Relaxed structures: Fm-3m Ag(100) on Fd-3m ZnGa2O4(100)

4 cells of Ag(100) on 1 of ZnGa2O4(100), with [01-1] along [011]; the film is strained by +1.9% and +1.9% in the plane and −2.7% along its normal. The learned potential PET-MAD placed the film on the substrate, for up to three pairs of terminations. DFT then relaxed up to 6 Å on each side of the interface, with the rest of the substrate held and the rest of the film rigid, and the same atoms of each slab alone.

The interface (Ag24Ga18O36Zn9), relaxed in r2SCAN+rVV10:
87
Lattice="5.8848 0 0 0 5.8848 0 0 0 44.8" pbc="T T F"
O 1.43 2.676 7.055
O 4.224 3.878 7.074
Ga 5.842 3.439 7.417
Zn 2.922 2.997 8.11
O 5.827 1.24 9.212
O 0.058 4.543 9.164
O 2.95 1.308 9.336
Ga 1.42 0.058 9.415
O 2.896 4.616 9.419
Ga 4.431 5.833 9.361
Zn 0.006 2.873 10.341
O 1.605 0.027 11.348
O 4.273 5.873 11.32
Ga 2.963 1.48 11.373
Ga 2.927 4.418 11.392
O 1.61 2.937 11.47
O 4.279 2.945 11.467
Zn 5.872 0.001 12.456
O 2.942 1.605 13.368
O 2.942 4.279 13.368
Ga 1.471 2.942 13.463
Ga 4.414 2.942 13.463
O 0 1.605 13.558
O 0 4.279 13.558
Zn 2.942 0 14.503
O 1.337 2.942 15.449
O 4.548 2.942 15.449
Ga 0 1.471 15.544
Ga 0 4.414 15.544
O 1.337 0 15.639
O 4.548 0 15.639
Zn 2.942 2.942 16.584
O 0 1.337 17.529
O 0 4.548 17.529
Ga 1.471 0 17.624
Ga 4.414 0 17.624
O 2.942 1.337 17.719
O 2.942 4.548 17.719
Zn 0 2.942 18.665
O 1.605 0 19.61
O 4.279 0 19.61
Ga 2.942 1.471 19.705
Ga 2.942 4.414 19.705
O 1.605 2.942 19.8
O 4.279 2.942 19.8
Zn 0.002 5.876 20.722
O 2.95 1.601 21.703
O 2.953 4.28 21.704
O 0.041 1.615 21.814
Ga 4.422 2.933 21.771
Ga 1.494 2.95 21.786
O 0.023 4.267 21.838
Zn 3.001 5.88 22.892
Ga 0.01 1.425 23.745
O 1.281 2.938 23.809
O 4.598 2.915 23.757
Ga 5.839 4.446 23.783
O 4.675 0.023 23.86
O 1.349 5.864 24.064
Zn 2.962 2.91 24.937
O 3.329 4.484 25.889
Ga 2.044 5.756 25.928
O 2.829 1.5 26.173
Ag 1.148 1.508 27.921
Ag 4.256 1.484 27.895
Ag 1.129 4.416 27.927
Ag 4.226 4.387 27.905
Ag 2.716 0.002 29.863
Ag 5.627 0.016 29.892
Ag 2.705 2.95 29.866
Ag 5.639 2.942 29.899
Ag 1.248 1.473 31.854
Ag 4.175 1.474 31.874
Ag 1.243 4.421 31.853
Ag 4.18 4.419 31.858
Ag 2.713 0.004 33.838
Ag 5.656 0.004 33.838
Ag 2.713 2.946 33.838
Ag 5.656 2.946 33.838
Ag 1.239 1.474 35.835
Ag 4.182 1.474 35.835
Ag 1.239 4.416 35.835
Ag 4.182 4.416 35.835
Ag 2.709 0.004 37.783
Ag 5.652 0.004 37.783
Ag 2.709 2.947 37.783
Ag 5.652 2.947 37.783

The strained slab of Fm-3m Ag(100) alone (Ag24), relaxed in r2SCAN+rVV10:
24
Lattice="5.8848 0 0 0 5.8848 0 0 0 23.04" pbc="T T F"
Ag 1.367 1.464 6.583
Ag 4.309 1.464 6.583
Ag 1.367 4.407 6.583
Ag 4.309 4.407 6.583
Ag 2.839 2.934 8.531
Ag 5.782 2.934 8.531
Ag 2.839 5.876 8.531
Ag 5.782 5.876 8.531
Ag 1.369 1.462 10.527
Ag 4.311 1.462 10.527
Ag 1.369 4.405 10.527
Ag 4.311 4.405 10.527
Ag 2.842 2.934 12.513
Ag 5.784 2.934 12.513
Ag 2.842 5.876 12.513
Ag 5.784 5.876 12.513
Ag 1.368 1.461 14.51
Ag 4.31 1.461 14.51
Ag 1.368 4.403 14.51
Ag 4.31 4.403 14.51
Ag 2.838 2.934 16.457
Ag 5.78 2.934 16.457
Ag 2.838 5.877 16.457
Ag 5.78 5.877 16.457

The interface (Ag24Ga18O36Zn9), relaxed in r2SCAN+rVV10:
87
Lattice="5.8848 0 0 0 5.8848 0 0 0 44.8" pbc="T T F"
O 1.332 3.342 7.113
O 4.409 5.254 7.502
Ga 5.814 4.226 7.585
Zn 2.412 2.984 8.581
Ga 4.343 5.882 9.303
O 5.83 1.241 9.431
O 2.846 1.336 9.52
O 0.041 4.487 9.518
Ga 1.335 0.024 9.747
O 2.821 4.586 9.657
Zn 5.871 2.815 10.584
O 4.246 0.009 11.463
O 1.597 0.03 11.625
Ga 2.969 1.47 11.614
Ga 2.954 4.426 11.615
O 1.618 2.926 11.699
O 4.271 2.94 11.699
Zn 5.804 0 12.659
O 2.942 1.605 13.594
O 2.942 4.279 13.594
Ga 1.471 2.942 13.689
Ga 4.414 2.942 13.689
O 0 1.605 13.784
O 0 4.279 13.784
Zn 2.942 0 14.729
O 1.337 2.942 15.675
O 4.548 2.942 15.675
Ga 0 1.471 15.77
Ga 0 4.414 15.77
O 1.337 0 15.865
O 4.548 0 15.865
Zn 2.942 2.942 16.81
O 0 1.337 17.755
O 0 4.548 17.755
Ga 1.471 0 17.85
Ga 4.414 0 17.85
O 2.942 1.337 17.945
O 2.942 4.548 17.945
Zn 0 2.942 18.891
O 1.605 0 19.836
O 4.279 0 19.836
Ga 2.942 1.471 19.931
Ga 2.942 4.414 19.931
O 1.605 2.942 20.026
O 4.279 2.942 20.026
Zn 0.003 5.822 20.97
O 2.952 1.63 21.902
O 2.952 4.263 21.914
O 0.006 1.598 22.028
Ga 4.422 2.944 22.011
Ga 1.468 2.962 22.022
O 5.874 4.241 22.143
Zn 3.073 0.015 22.97
Ga 0.03 1.34 23.925
O 1.295 2.838 24.024
O 1.42 5.821 24.049
O 4.555 2.851 24.069
O 4.628 5.883 24.13
Ga 5.806 4.373 24.237
Zn 2.909 2.785 25.211
Ga 2.149 5.332 25.763
O 0.318 4.699 26.088
O 2.528 1.2 26.302
Ag 4.09 4.211 27.331
Ag 4.146 1.225 27.838
Ag 1.027 1.095 27.976
Ag 1.219 3.89 27.968
Ag 5.508 2.581 29.836
Ag 2.667 5.472 29.784
Ag 5.503 5.461 29.777
Ag 2.664 2.565 29.855
Ag 1.149 1.066 31.767
Ag 4.091 1.069 31.8
Ag 1.145 4.031 31.767
Ag 4.095 4.03 31.818
Ag 2.621 2.549 33.766
Ag 5.563 2.549 33.766
Ag 2.621 5.491 33.766
Ag 5.563 5.491 33.766
Ag 1.147 1.076 35.763
Ag 4.09 1.076 35.763
Ag 1.147 4.018 35.763
Ag 4.09 4.018 35.763
Ag 2.617 2.549 37.711
Ag 5.56 2.549 37.711
Ag 2.617 5.492 37.711
Ag 5.56 5.492 37.711
